Relaxed point defects in AgCuIn2S4 (I-4)

Each is one defect in a periodic cell, named by the atoms that it adds and removes. Nearby atoms may have rearranged, and its site needn't be the most stable one. Unless it was free, the lattice is the bulk crystal's, which may come from another functional.

Ag in place of one S atom (Ag7Cu6In12S23, charge +1), relaxed in r2SCAN+rVV10:
48
Lattice="2.8213 -8.464 -5.6565 2.8213 8.464 -5.6565 8.464 -2.8213 5.6565" pbc="T T T"
Cu 5.716 -2.88 -8.385
Cu 5.151 3.405 -7.979
S 4.531 1.338 -7.318
S 4.417 -4.256 -7.079
S 7.071 -1.506 -7.133
Ag 3.077 2.849 -5.847
Ag 2.91 -2.794 -5.737
In 11.275 -0.004 -5.658
Ag 8.461 -2.986 -5.554
In 5.775 -0.052 -5.602
In 5.45 -5.92 -5.463
S 4.193 -1.288 -4.173
S 9.818 -1.326 -4.162
S 7.01 -4.434 -4.135
S 12.848 -4.368 -4.116
S 7.125 1.359 -4.105
S 4.21 4.339 -4.149
Ag 3.543 -6.882 -3.72
In 5.656 -8.418 -2.877
In 11.272 -2.875 -2.883
In 5.655 -2.809 -2.851
Cu 2.876 0.102 -2.883
Cu 8.484 -5.631 -2.845
Cu 8.494 0.02 -2.836
In 5.642 2.852 -2.737
S 9.867 -9.854 -1.504
S 7.181 -6.987 -1.508
S 9.79 -4.286 -1.514
S 1.61 -1.306 -1.533
S 7.173 -1.347 -1.536
S 9.854 1.362 -1.548
S 7.234 4.31 -1.487
S 4.173 -4.225 -1.401
S 4.126 1.37 -1.449
Ag 11.205 5.509 -0.141
Ag 5.709 -5.676 0.035
In 8.527 -2.755 -0.022
Ag 5.708 0.031 -0.023
In 8.544 2.806 -0.017
In 2.861 -2.73 0.088
S 10.046 -1.418 1.398
S 9.931 -7.067 1.456
S 7.03 -4.051 1.474
S 4.374 -1.452 1.54
S 7.055 1.546 1.5
In 8.475 -5.535 2.82
Cu 5.72 -2.773 2.843
In 8.575 0.056 2.782

Ag in place of one S atom (Ag7Cu6In12S23, charge -1), loosely relaxed in r2SCAN+rVV10:
48
Lattice="2.8213 -8.464 -5.6565 2.8213 8.464 -5.6565 8.464 -2.8213 5.6565" pbc="T T T"
Cu 5.69 -2.705 -8.561
In 8.367 0.1 -8.306
Cu 5.061 3.403 -7.809
S 4.345 -4.134 -7.365
S 4.401 1.316 -7.192
S 7.037 -1.735 -6.994
Ag 2.886 -2.913 -5.758
Ag 2.968 2.873 -5.781
Ag 3.217 -8.142 -5.74
In 5.088 -6.002 -5.741
In 5.761 -0.157 -5.645
Ag 8.449 -3.173 -5.439
S 12.909 -4.18 -4.322
S 6.828 -4.644 -4.218
S 4.155 -1.368 -4.193
S 9.829 -1.38 -4.191
S 7.104 1.302 -4.161
S 4.22 4.377 -4.2
Ag 3.649 -6.727 -3.485
Cu 8.435 -5.666 -2.926
In 5.623 -2.944 -2.927
In 11.296 -2.905 -2.9
Cu 8.477 -0.037 -2.877
Cu 2.866 0.061 -2.937
In 5.623 2.83 -2.808
S 9.842 -9.955 -1.569
S 9.775 -4.349 -1.586
S 7.127 -1.429 -1.604
S 9.803 1.355 -1.577
S 1.585 -1.32 -1.548
S 4.097 1.389 -1.548
S 7.196 4.295 -1.534
S 7.369 -7.018 -1.409
S 4.165 -4.262 -1.346
In 8.507 -2.82 -0.089
Ag 5.614 -0.023 -0.116
In 8.57 -8.546 0.025
Ag 5.76 -5.747 0.012
In 8.563 2.863 -0.044
In 2.906 -2.665 0.095
S 9.966 -1.463 1.375
S 7.014 1.547 1.357
S 7.023 -4.075 1.458
S 9.949 -7.103 1.558
S 4.328 -1.383 1.585
In 8.448 0.046 2.727
In 8.461 -5.548 2.822
Cu 5.637 -2.797 2.796

Ag in place of one S atom (Ag7Cu6In12S23, charge -3), loosely relaxed in r2SCAN+rVV10:
48
Lattice="2.8213 -8.464 -5.6565 2.8213 8.464 -5.6565 8.464 -2.8213 5.6565" pbc="T T T"
In 8.08 -0.213 -8.673
Cu 5.696 -2.719 -8.647
Cu 4.802 3.375 -7.954
S 4.295 -4.091 -7.475
S 4.311 1.303 -7.178
S 6.939 -1.779 -6.948
Ag 2.949 2.948 -5.799
In 5.194 -5.712 -5.677
Ag 2.921 -2.943 -5.713
In 5.709 -0.112 -5.656
Ag 8.685 -2.957 -5.511
Ag 3.569 -8.08 -5.235
S 7.104 -4.452 -4.267
S 12.872 -4.182 -4.331
S 4.157 -1.357 -4.161
S 7.082 1.315 -4.179
S 4.281 4.401 -4.238
S 9.873 -1.265 -4.122
Ag 4.038 -6.287 -3.299
In 5.665 -2.969 -2.941
In 11.24 -2.94 -2.91
Cu 2.853 0.05 -2.887
Cu 8.36 -5.763 -2.845
Cu 8.367 -0.047 -2.848
In 5.635 2.864 -2.791
S 7.029 -7.191 -1.653
S 9.734 -4.407 -1.565
S 9.687 1.317 -1.551
S 4.071 -4.35 -1.534
S 7.077 -1.43 -1.541
S 4.062 1.459 -1.532
S 7.272 4.274 -1.525
S 1.554 -1.126 -1.412
In 8.485 -8.558 -0.212
Ag 5.734 -5.752 -0.064
In 8.477 -2.87 -0.07
Ag 5.507 -0.003 -0.093
In 2.976 -2.645 -0.011
In 8.518 2.794 0.039
S 9.993 -1.489 1.327
S 9.795 -7.116 1.374
S 7.026 -4.187 1.433
S 6.971 1.455 1.443
S 4.433 -1.522 1.637
In 8.465 -0.074 2.751
Cu 5.835 -2.829 2.875
In 8.534 -5.583 2.952
S 7.259 -1.655 4.237

Ag in place of one In atom (Ag7Cu6In11S24, charge -2), relaxed in r2SCAN+rVV10:
48
Lattice="2.8213 -8.464 -5.6565 2.8213 8.464 -5.6565 8.464 -2.8213 5.6565" pbc="T T T"
Cu 5.652 -2.822 -8.499
In 8.46 -0.035 -8.482
Cu 5.634 2.821 -8.473
S 6.928 -1.466 -7.16
S 4.351 -4.175 -7.135
S 4.332 1.455 -7.141
In 5.692 -5.722 -5.694
Ag 2.819 -2.829 -5.653
Ag 8.46 -2.837 -5.667
Ag 8.434 2.779 -5.655
Ag 2.834 8.45 -5.65
In 5.718 0.054 -5.602
Ag 2.836 2.864 -5.642
In 5.562 5.6 -5.597
S 4.172 -1.301 -4.174
S 4.178 -6.954 -4.131
S 7.086 -4.338 -4.145
S 12.751 -4.341 -4.15
S 9.849 -1.327 -4.147
S 7.163 1.284 -4.141
S 4.136 4.336 -4.142
Cu 8.479 -0.023 -2.85
Cu 8.481 -5.637 -2.84
In 5.61 -2.819 -2.832
In 11.322 -2.828 -2.83
Cu 2.801 -0.004 -2.815
Ag 5.661 2.818 -2.793
In 11.249 2.798 -2.806
S 9.821 -9.903 -1.528
S 7.172 -7.012 -1.525
S 4.112 -4.274 -1.494
S 9.78 -4.277 -1.509
S 1.494 -1.385 -1.527
S 7.151 -1.367 -1.515
S 4.101 1.303 -1.507
S 9.743 1.349 -1.493
S 7.179 4.364 -1.497
In 8.418 2.905 -0.059
In 8.469 -8.484 -0.015
In 8.45 -2.82 -0.002
Ag 5.611 0.016 -0.014
S 9.913 -7.159 1.504
S 6.995 -4.145 1.485
S 4.287 -1.527 1.499
S 9.927 -1.52 1.486
S 7.015 1.52 1.48
Cu 5.671 -2.817 2.837
In 8.507 0.043 2.807

Ag in place of one In atom (Ag7Cu6In11S24, charge -1, atomic moments summing to 0.8 μB), relaxed in r2SCAN+rVV10:
48
Lattice="2.8213 -8.464 -5.6565 2.8213 8.464 -5.6565 8.464 -2.8213 5.6565" pbc="T T T"
Cu 5.657 -2.831 -8.504
In 8.461 -0.027 -8.489
Cu 5.636 2.823 -8.474
S 4.354 -4.182 -7.133
S 6.941 -1.471 -7.15
S 4.336 1.457 -7.143
In 5.692 -5.721 -5.673
Ag 2.82 -2.828 -5.653
Ag 8.471 -2.849 -5.674
Ag 8.451 2.774 -5.672
Ag 2.826 2.865 -5.663
In 5.693 0.038 -5.602
In 5.575 5.602 -5.609
S 4.162 -1.304 -4.164
S 9.827 -1.324 -4.151
S 4.171 -6.957 -4.131
S 7.093 -4.334 -4.144
S 12.766 -4.338 -4.148
S 7.152 1.31 -4.149
S 4.131 4.315 -4.145
Cu 8.469 0.003 -2.858
Cu 8.48 -5.637 -2.841
In 5.611 -2.824 -2.832
In 11.314 -2.83 -2.814
Cu 2.807 0.013 -2.805
Ag 5.664 2.832 -2.796
In 11.264 2.806 -2.823
S 9.812 -9.905 -1.523
S 7.168 -7.011 -1.528
S 4.116 -4.282 -1.49
S 9.777 -4.282 -1.508
S 1.497 -1.386 -1.522
S 7.146 -1.36 -1.514
S 4.106 1.32 -1.509
S 9.748 1.359 -1.495
S 7.191 4.35 -1.494
In 8.469 -8.474 -0.018
In 8.457 -2.817 -0.001
Ag 0.017 -0.004 -0.004
Ag 5.601 0.011 -0.015
In 8.416 2.885 -0.031
S 9.918 -7.165 1.502
S 6.993 -4.143 1.484
S 4.279 -1.532 1.502
S 9.931 -1.515 1.486
S 7.006 1.509 1.485
Cu 5.671 -2.826 2.837
In 8.501 0.033 2.812

Cu in place of one S atom (Ag6Cu7In12S23, charge +1), loosely relaxed in r2SCAN+rVV10:
48
Lattice="2.8213 -8.464 -5.6565 2.8213 8.464 -5.6565 8.464 -2.8213 5.6565" pbc="T T T"
Cu 5.702 -2.915 -8.396
Cu 5.212 3.442 -8.149
S 4.637 1.338 -7.462
S 4.378 -4.296 -7.093
S 7.058 -1.567 -7.113
Ag 3.091 2.786 -5.91
In 11.251 -0.031 -5.71
Ag 8.506 2.758 -5.658
Ag 2.983 -8.36 -5.632
In 5.773 -0.056 -5.631
In 5.651 5.698 -5.583
Ag 8.426 -3.066 -5.527
In 5.233 -6.014 -5.399
S 6.895 -4.503 -4.171
S 12.896 -4.367 -4.185
S 4.172 -1.283 -4.214
S 9.801 -1.349 -4.198
S 4.185 4.285 -4.172
S 7.098 1.352 -4.111
Cu 3.513 -6.953 -3.51
In 11.297 -2.891 -2.953
In 5.574 -8.458 -2.894
Cu 8.44 -5.634 -2.903
In 5.644 -2.804 -2.889
Cu 8.489 0.008 -2.867
Cu 2.851 0.076 -2.889
In 5.577 2.801 -2.708
S 7.145 -7.021 -1.566
S 9.764 -4.274 -1.592
S 7.148 -1.342 -1.562
S 9.859 1.333 -1.568
S 9.872 -9.928 -1.499
S 1.573 -1.311 -1.524
S 7.204 4.265 -1.498
S 4.167 -4.224 -1.435
S 4.028 1.359 -1.407
Ag 11.36 -5.582 -0.154
In 8.506 -2.766 -0.063
Ag 5.657 0.022 -0.04
In 8.555 2.785 -0.034
S 9.87 -7.019 1.378
S 6.997 -4.057 1.437
S 10.033 -1.444 1.365
S 4.327 -1.47 1.531
S 7.041 1.53 1.472
In 8.44 -5.525 2.809
Cu 5.679 -2.802 2.829
In 8.539 0.02 2.758

Cu in place of one S atom (Ag6Cu7In12S23, charge -1), loosely relaxed in r2SCAN+rVV10:
48
Lattice="2.8213 -8.464 -5.6565 2.8213 8.464 -5.6565 8.464 -2.8213 5.6565" pbc="T T T"
Cu 5.693 -2.686 -8.569
In 8.262 0.149 -8.319
Cu 5.213 3.208 -7.984
S 4.339 -4.121 -7.388
S 4.372 1.317 -7.153
S 7.022 -1.704 -6.993
Ag 2.882 -2.913 -5.763
Ag 3.237 -8.087 -5.671
In 5.101 -5.944 -5.749
In 11.36 -0.087 -5.653
Ag 2.939 2.842 -5.724
In 5.736 -0.144 -5.627
Ag 8.57 2.705 -5.639
Ag 8.469 -3.136 -5.453
S 12.912 -4.159 -4.325
S 6.852 -4.618 -4.231
S 4.144 -1.374 -4.176
S 9.823 -1.364 -4.165
S 4.219 4.377 -4.196
S 7.096 1.302 -4.142
Cu 3.842 -6.696 -3.631
Cu 8.431 -5.668 -2.927
In 5.635 -2.942 -2.924
In 11.305 -2.897 -2.89
Cu 2.857 0.041 -2.898
Cu 8.474 -0.022 -2.84
In 5.618 2.839 -2.799
S 9.846 -9.963 -1.56
S 9.771 -4.345 -1.59
S 7.116 -1.421 -1.58
S 9.823 1.352 -1.555
S 1.561 -1.32 -1.512
S 4.091 1.398 -1.533
S 7.2 4.297 -1.535
S 7.331 -7.03 -1.44
S 4.166 -4.288 -1.381
In 8.495 -2.834 -0.081
Ag 5.59 -0.03 -0.085
In 8.572 2.872 -0.043
In 2.912 -2.692 0.081
S 9.945 -1.494 1.408
S 7.013 1.554 1.353
S 9.96 -7.136 1.528
S 7.019 -4.096 1.472
S 4.271 -1.371 1.607
In 8.432 0.045 2.724
In 8.485 -5.574 2.821
Cu 5.632 -2.777 2.78

Cu in place of one S atom (Ag6Cu7In12S23, charge -3), relaxed in r2SCAN+rVV10:
48
Lattice="2.8213 -8.464 -5.6565 2.8213 8.464 -5.6565 8.464 -2.8213 5.6565" pbc="T T T"
Cu 5.765 -2.759 -8.73
In 8.08 -0.2 -8.624
Cu 4.839 2.934 -8.233
S 4.323 -4.057 -7.472
S 6.917 -1.768 -6.966
S 4.116 1.241 -7.019
In 11.229 -0.052 -5.761
In 5.228 -5.696 -5.683
Ag 2.919 -2.903 -5.732
In 5.692 -0.141 -5.624
Ag 2.966 3.053 -5.564
Ag 8.576 -3.036 -5.506
Ag 3.643 -8.207 -5.382
S 4.516 4.559 -4.356
S 12.856 -4.184 -4.329
S 7.099 1.312 -4.176
S 6.962 -4.342 -4.145
S 4.118 -1.342 -4.142
S 9.851 -1.337 -4.13
Cu 4.108 -6.552 -3.59
In 11.223 -2.996 -2.88
In 5.617 2.91 -2.892
Cu 8.258 -5.712 -2.847
Cu 8.472 0.013 -2.842
Cu 2.808 0.06 -2.844
In 5.427 -2.955 -2.647
S 4.121 -5.053 -2.012
S 4.105 1.503 -1.561
S 7.042 -7.138 -1.53
S 9.674 -4.397 -1.532
S 1.581 -1.356 -1.495
S 7.145 -1.316 -1.547
S 9.806 1.371 -1.528
S 7.238 4.257 -1.517
S 10.026 -9.999 -1.295
In 3.604 -2.675 -0.256
In 8.481 -2.761 -0.076
Ag 5.511 0.013 -0.061
Ag 5.643 -5.583 -0.041
In 8.508 2.806 0.033
S 9.763 -7.066 1.434
S 6.973 -4.052 1.44
S 9.935 -1.435 1.43
S 6.946 1.539 1.472
S 4.466 -1.361 1.801
In 8.401 0.005 2.805
In 8.435 -5.486 2.869
Cu 5.797 -2.756 2.992

Cu in place of one S atom (Ag6Cu7In12S23, charge -2, atomic moments summing to 0.7 μB), loosely relaxed in r2SCAN+rVV10:
48
Lattice="2.8213 -8.464 -5.6565 2.8213 8.464 -5.6565 8.464 -2.8213 5.6565" pbc="T T T"
Cu 5.758 -2.739 -8.697
In 8.196 -0.037 -8.575
Cu 4.87 2.966 -8.166
S 4.37 -4.091 -7.438
S 6.959 -1.661 -7.04
S 4.132 1.23 -7.02
In 5.279 -5.781 -5.758
Ag 2.914 -2.92 -5.758
In 11.269 -0.075 -5.704
In 5.68 -0.153 -5.603
Ag 8.582 2.744 -5.602
Ag 2.945 3.025 -5.613
Ag 8.48 -3.039 -5.53
Ag 3.552 -8.068 -5.37
S 12.877 -4.17 -4.323
S 4.45 4.529 -4.342
S 6.898 -4.406 -4.193
S 4.11 -1.385 -4.137
S 9.82 -1.365 -4.143
S 7.085 1.283 -4.145
Cu 4.137 -6.413 -3.567
Cu 8.297 -5.666 -2.896
In 11.227 -2.986 -2.884
Cu 2.784 0.027 -2.866
In 5.626 2.913 -2.888
Cu 8.447 -0.032 -2.821
In 5.426 -2.987 -2.664
S 4.152 -5.055 -1.843
S 4.122 1.444 -1.59
S 7.162 -7.122 -1.525
S 9.694 -4.401 -1.543
S 7.112 -1.395 -1.547
S 1.511 -1.296 -1.466
S 9.782 1.363 -1.541
S 7.22 4.293 -1.523
S 10.014 -9.98 -1.344
In 3.406 -2.701 -0.27
In 8.49 -2.795 -0.068
Ag 5.556 0.007 -0.058
In 8.526 2.845 0
S 9.935 -1.442 1.416
S 6.976 1.564 1.443
S 9.806 -7.071 1.476
S 6.974 -4.052 1.463
S 4.408 -1.385 1.714
In 8.418 0.027 2.775
In 8.43 -5.5 2.874
Cu 5.769 -2.721 2.953

Cu in place of one In atom (Ag6Cu7In11S24, charge -2), loosely relaxed in r2SCAN+rVV10:
48
Lattice="2.8213 -8.464 -5.6565 2.8213 8.464 -5.6565 8.464 -2.8213 5.6565" pbc="T T T"
Ag 5.648 -0.013 -11.295
Cu 5.709 -2.778 -8.4
In 8.363 -0.062 -8.394
Cu 5.619 2.783 -8.421
S 4.325 -4.181 -7.151
S 6.834 -1.353 -7.034
S 4.449 1.385 -7.048
Ag 8.401 -2.782 -5.734
Ag 2.875 2.788 -5.719
In 5.667 -5.644 -5.649
Ag 2.868 -2.769 -5.568
Cu 5.641 0.025 -5.65
In 11.243 0 -5.643
Ag 8.409 2.762 -5.601
In 5.643 5.614 -5.642
S 4.275 -1.186 -4.273
S 7.023 1.193 -4.262
S 4.184 -6.944 -4.148
S 7.105 -4.314 -4.142
S 12.761 -4.349 -4.122
S 9.82 -1.347 -4.141
S 4.168 4.328 -4.128
In 5.565 -2.732 -2.922
Cu 2.861 -0.062 -2.889
Cu 8.419 0.022 -2.895
In 5.707 2.73 -2.929
Cu 8.473 -5.637 -2.84
In 11.284 2.803 -2.829
Cu 8.455 5.637 -2.825
In 11.384 -2.746 -2.741
S 9.769 -9.923 -1.498
S 7.147 -7.005 -1.525
S 4.153 -4.269 -1.515
S 9.802 -4.289 -1.518
S 1.521 -1.37 -1.515
S 7.151 -1.37 -1.518
S 9.75 1.348 -1.516
S 4.121 1.361 -1.53
S 7.131 4.265 -1.514
In 8.468 -2.831 -0.028
Ag 5.623 -0.015 -0.017
In 8.476 2.85 0.004
S 9.933 -7.176 1.506
S 7 -4.138 1.493
S 4.262 -1.5 1.521
S 9.932 -1.521 1.497
S 7.006 1.499 1.487
In 8.477 -0.007 2.828

Cu in place of one In atom (Ag6Cu7In11S24, charge -1, atomic moments summing to 0.9 μB), relaxed in r2SCAN+rVV10:
48
Lattice="2.8213 -8.464 -5.6565 2.8213 8.464 -5.6565 8.464 -2.8213 5.6565" pbc="T T T"
Cu 5.716 -2.78 -8.409
In 8.364 -0.022 -8.405
Cu 5.62 2.788 -8.43
S 4.328 -4.184 -7.155
S 4.487 1.37 -7.066
S 6.807 -1.349 -7.042
Ag 8.395 -2.774 -5.725
In 11.261 -0.001 -5.653
Ag 2.888 2.785 -5.748
Ag 2.829 8.454 -5.654
In 5.669 -5.639 -5.649
Ag 2.879 -2.777 -5.576
Cu 5.645 0.023 -5.647
Ag 8.415 2.771 -5.605
In 5.639 5.629 -5.638
S 4.279 -1.212 -4.26
S 4.176 -6.939 -4.159
S 7.019 1.222 -4.244
S 12.767 -4.353 -4.14
S 7.107 -4.31 -4.14
S 9.828 -1.339 -4.134
S 4.159 4.32 -4.135
In 5.575 -2.751 -2.89
Cu 2.86 -0.057 -2.893
Cu 8.413 0.027 -2.889
In 5.684 2.742 -2.893
Cu 8.474 -5.638 -2.839
In 11.376 -2.78 -2.754
Cu 8.453 5.635 -2.823
S 9.775 -9.925 -1.507
S 7.145 -7.001 -1.515
S 4.146 -4.267 -1.502
S 9.803 -4.297 -1.515
S 1.52 -1.373 -1.52
S 7.145 -1.366 -1.508
S 4.117 1.347 -1.522
S 9.756 1.344 -1.521
S 7.122 4.28 -1.505
In 8.466 -2.835 -0.026
Ag 5.614 -0.028 0.002
In 8.462 2.837 0.003
S 9.939 -7.173 1.505
S 6.994 -4.133 1.496
S 9.948 -1.519 1.475
S 7.001 1.493 1.489
S 4.241 -1.5 1.55
In 8.464 -5.653 2.817
In 8.485 -0.012 2.82

In in place of one S atom (Ag6Cu6In13S23, charge +1), loosely relaxed in r2SCAN+rVV10:
48
Lattice="2.8213 -8.464 -5.6565 2.8213 8.464 -5.6565 8.464 -2.8213 5.6565" pbc="T T T"
Cu 5.833 -2.69 -8.501
In 8.419 -0.17 -8.233
Cu 5.264 3.156 -8.097
S 4.308 -3.984 -7.394
S 4.418 1.348 -7.125
S 7.052 -1.722 -6.847
In 5.383 -5.536 -5.826
Ag 2.907 -2.814 -5.689
Ag 2.954 2.84 -5.681
In 11.303 -0.001 -5.611
In 5.764 -0.08 -5.541
Ag 8.634 -3.106 -5.382
S 4.251 4.376 -4.165
S 6.972 -4.489 -4.13
S 12.873 -4.249 -4.142
S 4.168 -1.311 -4.122
S 9.852 -1.305 -4.095
S 7.15 1.354 -4.098
In 3.843 -6.979 -3.977
Cu 2.902 0.114 -2.856
Cu 8.469 -5.644 -2.837
In 11.273 -2.862 -2.804
In 5.671 -2.831 -2.848
Cu 8.493 0.029 -2.791
In 5.685 2.881 -2.77
S 9.808 -9.82 -1.562
S 7.231 -7.035 -1.49
S 9.756 -4.309 -1.505
S 1.632 -1.296 -1.513
S 7.145 -1.337 -1.511
S 9.87 1.368 -1.508
S 4.112 1.47 -1.497
S 7.261 4.332 -1.493
S 4.177 -4.292 -1.44
Ag 11.099 5.485 -0.294
Ag 5.613 0.057 -0.062
Ag 5.733 -5.706 0.012
In 8.484 -2.78 -0.018
In 8.565 2.843 -0.009
In 2.918 -2.747 0.065
S 7.004 1.583 1.416
S 9.966 -7.087 1.498
S 7.028 -4.102 1.492
S 9.974 -1.465 1.452
S 4.347 -1.424 1.548
In 8.487 0.088 2.715
In 8.504 -5.553 2.847
Cu 5.695 -2.771 2.787

In in place of one S atom (Ag6Cu6In13S23, charge +3), relaxed in r2SCAN+rVV10:
48
Lattice="2.8213 -8.464 -5.6565 2.8213 8.464 -5.6565 8.464 -2.8213 5.6565" pbc="T T T"
Cu 5.661 -2.879 -8.5
In 8.683 -0.286 -8.255
Cu 5.172 3.265 -8.029
S 4.433 1.293 -7.264
S 4.266 -4.126 -7.187
S 6.975 -1.605 -7.105
In 5.806 -5.465 -5.878
Ag 2.995 2.82 -5.816
Ag 2.836 -2.756 -5.661
In 5.74 -0.062 -5.578
In 11.275 -0.016 -5.616
In 5.608 5.702 -5.615
Ag 8.426 -3.049 -5.511
S 9.779 -1.351 -4.183
S 4.162 -1.293 -4.158
S 7.177 1.318 -4.166
S 4.185 4.309 -4.174
S 12.796 -4.347 -4.148
S 6.998 -4.456 -4.02
In 3.541 -7.018 -3.845
In 11.191 -2.905 -2.88
Cu 2.841 0.082 -2.889
In 5.716 2.836 -2.866
Cu 8.531 -5.673 -2.826
In 5.593 -2.774 -2.799
Cu 8.497 -0.001 -2.839
S 9.798 -9.844 -1.552
S 9.838 1.341 -1.561
S 4.169 1.357 -1.55
S 7.189 -7.007 -1.512
S 9.744 -4.308 -1.489
S 1.56 -1.287 -1.535
S 7.16 -1.338 -1.546
S 7.179 4.312 -1.499
S 4.133 -4.268 -1.424
Ag 11.047 5.467 -0.23
In 8.514 2.791 -0.064
Ag 5.699 -5.668 -0.015
In 8.47 -2.766 -0.022
Ag 5.719 0.057 -0.049
S 4.388 -1.493 1.44
S 10.018 -1.456 1.392
S 9.933 -7.096 1.474
S 6.987 -4.086 1.465
S 7.034 1.547 1.464
In 8.523 0.009 2.704
In 8.444 -5.551 2.817
Cu 5.668 -2.803 2.812

In in place of one S atom (Ag6Cu6In13S23, charge -1), relaxed in r2SCAN+rVV10:
48
Lattice="2.8213 -8.464 -5.6565 2.8213 8.464 -5.6565 8.464 -2.8213 5.6565" pbc="T T T"
Cu 5.817 -2.747 -8.449
Cu 5.2 3.118 -8.029
S 4.462 -4.117 -7.263
S 7.103 -1.507 -7.076
S 4.261 1.404 -6.934
Ag 2.936 -2.895 -5.721
In 5.485 -5.843 -5.592
Ag 8.544 -2.895 -5.584
In 5.762 -0.105 -5.621
In 3.315 -7.036 -4.222
S 7.137 -4.405 -4.176
S 7.162 1.319 -4.165
S 4.243 4.378 -4.189
S 12.743 -4.452 -4.144
S 4.222 -1.362 -4.146
S 9.901 -1.308 -4.125
In 5.549 -8.175 -2.884
In 5.722 -2.891 -2.882
Cu 2.949 0.044 -2.865
In 5.682 2.843 -2.858
Cu 8.506 -5.636 -2.828
In 11.37 -2.828 -2.832
Cu 8.488 -0.011 -2.85
S 9.719 -9.859 -1.669
S 4.216 1.402 -1.559
S 4.157 -4.293 -1.48
S 9.852 -4.296 -1.516
S 7.184 -1.372 -1.53
S 1.593 -1.283 -1.525
S 9.798 1.369 -1.537
S 7.208 4.289 -1.528
S 7.305 -6.993 -1.438
Ag 10.849 5.255 -0.422
Ag 5.697 -5.707 -0.05
Ag 5.601 -0.041 -0.052
In 8.562 -8.47 0.04
In 8.531 -2.817 -0.04
In 2.899 -2.74 0.024
In 8.408 2.751 -0.013
Ag 11.225 0.093 0.093
S 7.002 -4.103 1.439
S 9.95 -1.531 1.521
S 4.269 -1.44 1.539
S 6.973 1.459 1.482
S 9.938 -7.029 1.567
Cu 5.609 -2.831 2.727
In 8.553 0.078 2.839
In 8.44 -5.527 2.855

In in place of one S atom (Ag6Cu6In13S23, charge -3), relaxed in r2SCAN+rVV10:
48
Lattice="2.8213 -8.464 -5.6565 2.8213 8.464 -5.6565 8.464 -2.8213 5.6565" pbc="T T T"
Cu 5.544 -2.8 -8.468
In 8.208 -0.197 -8.549
Cu 5.039 3.465 -7.654
S 4.237 -4.234 -7.296
S 4.385 1.324 -7.192
S 6.939 -1.75 -6.962
In 5.432 -5.907 -5.777
Ag 2.969 2.933 -5.808
Ag 8.741 -2.983 -5.648
In 5.698 -0.133 -5.614
Ag 3.736 -8.125 -5.166
In 5.34 6.368 -5.154
S 7.265 -4.561 -4.425
S 12.901 -4.23 -4.285
S 7.146 1.339 -4.263
S 4.154 -1.392 -4.199
S 9.877 -1.313 -4.165
S 4.106 4.325 -4.083
In 4.458 -6.019 -3.035
In 5.442 -3.266 -2.991
Cu 2.81 0.026 -3.006
Cu 8.448 -5.79 -2.911
In 11.304 -2.912 -2.912
Cu 8.39 -0.042 -2.898
In 5.674 2.854 -2.891
S 7.045 -1.553 -1.768
S 1.357 -1.17 -1.716
S 4.189 1.31 -1.665
S 9.793 -4.38 -1.609
S 9.775 1.342 -1.624
S 7.346 4.212 -1.617
S 7.219 -7.022 -1.424
S 10.113 -10.06 -1.194
S 3.769 -3.737 -0.937
Ag 5.528 -5.49 -0.221
In 8.451 -2.816 -0.195
Ag 5.611 -0.165 -0.192
In 8.566 -8.492 -0.043
Ag 11.278 -5.76 -0.021
In 8.562 2.781 0.02
S 9.947 -1.474 1.269
S 6.979 -4.067 1.352
S 7.034 1.398 1.391
S 9.932 -7.174 1.6
S 4.698 -1.314 1.838
In 8.422 -5.535 2.734
In 8.425 -0.147 2.765
Cu 5.969 -2.77 2.974

In in place of one S atom (Ag6Cu6In13S23, charge +2, atomic moments summing to 0.7 μB), relaxed in r2SCAN+rVV10:
48
Lattice="2.8213 -8.464 -5.6565 2.8213 8.464 -5.6565 8.464 -2.8213 5.6565" pbc="T T T"
Cu 5.768 -2.747 -8.492
In 8.53 -0.186 -8.271
Cu 5.241 3.184 -8.091
S 4.307 -4.037 -7.3
S 4.442 1.334 -7.167
S 7.042 -1.662 -6.947
In 5.539 -5.53 -5.804
Ag 2.88 -2.792 -5.677
Ag 2.973 2.825 -5.721
In 11.288 0.001 -5.607
In 5.768 -0.064 -5.54
Ag 8.563 -3.061 -5.425
S 4.229 4.352 -4.16
S 6.987 -4.449 -4.09
S 12.849 -4.276 -4.135
S 4.172 -1.302 -4.136
S 9.837 -1.314 -4.112
S 7.165 1.346 -4.1
In 3.761 -6.971 -3.953
Cu 2.884 0.101 -2.869
Cu 8.485 -5.642 -2.834
In 11.256 -2.865 -2.814
In 5.642 -2.797 -2.812
Cu 8.512 0.029 -2.792
In 5.695 2.87 -2.787
S 9.825 -9.809 -1.541
S 7.216 -7.012 -1.494
S 9.757 -4.304 -1.5
S 1.616 -1.29 -1.508
S 7.16 -1.328 -1.515
S 4.129 1.423 -1.505
S 9.873 1.367 -1.513
S 7.234 4.333 -1.48
S 4.165 -4.288 -1.433
Ag 11.089 5.486 -0.265
Ag 5.72 -5.694 0.016
In 8.486 -2.772 -0.017
Ag 5.654 0.059 -0.047
In 8.553 2.829 -0.022
In 2.879 -2.758 0.064
S 9.993 -1.459 1.437
S 7.017 1.582 1.441
S 9.951 -7.078 1.492
S 7.018 -4.092 1.486
S 4.386 -1.462 1.524
In 8.512 0.073 2.708
In 8.487 -5.542 2.847
Cu 5.717 -2.785 2.83
